Relaxed surfaces of PbF2Cl2 (I4/mmm)

Miller indices refer to the conventional cell with roughly a = 4.4 Å, c = 13.6 Å. A slab's termination, or an adsorbate's site, needn't be the most stable one. Unless it was free, the lattice is the bulk crystal's, which may come from another functional.

A (001) slab (4 Cl, 4 F and 2 Pb atoms), relaxed in r2SCAN+rVV10:
10
Lattice="4.3689 0 0 0 4.3689 0 0 0 25.9086" pbc="T T F"
Cl 0 0 7.201
Pb 0 0 9.557
F 2.184 0 9.563
F 0 2.184 9.563
Cl 0 0 11.911
Cl 2.184 2.184 13.997
F 2.184 0 16.346
F 0 2.184 16.346
Pb 2.184 2.184 16.352
Cl 2.184 2.184 18.707

A (001) slab (6 Cl, 6 F and 3 Pb atoms), relaxed in r2SCAN+rVV10 with the first 5 atoms held:
15
Lattice="4.3689 0 0 0 4.3689 0 0 0 32.6864" pbc="T T F"
Cl 2.184 2.184 13.988
F 2.184 0 16.343
F 0 2.184 16.343
Pb 2.184 2.184 16.343
Cl 2.184 2.184 18.699
Cl 0 0 7.201
Pb 0 0 9.557
F 2.184 0 9.563
F 0 2.184 9.563
Cl 0 0 11.911
Cl 0 0 20.775
Pb 0 0 23.13
F 2.184 0 23.124
F 0 2.184 23.124
Cl 0 0 25.485
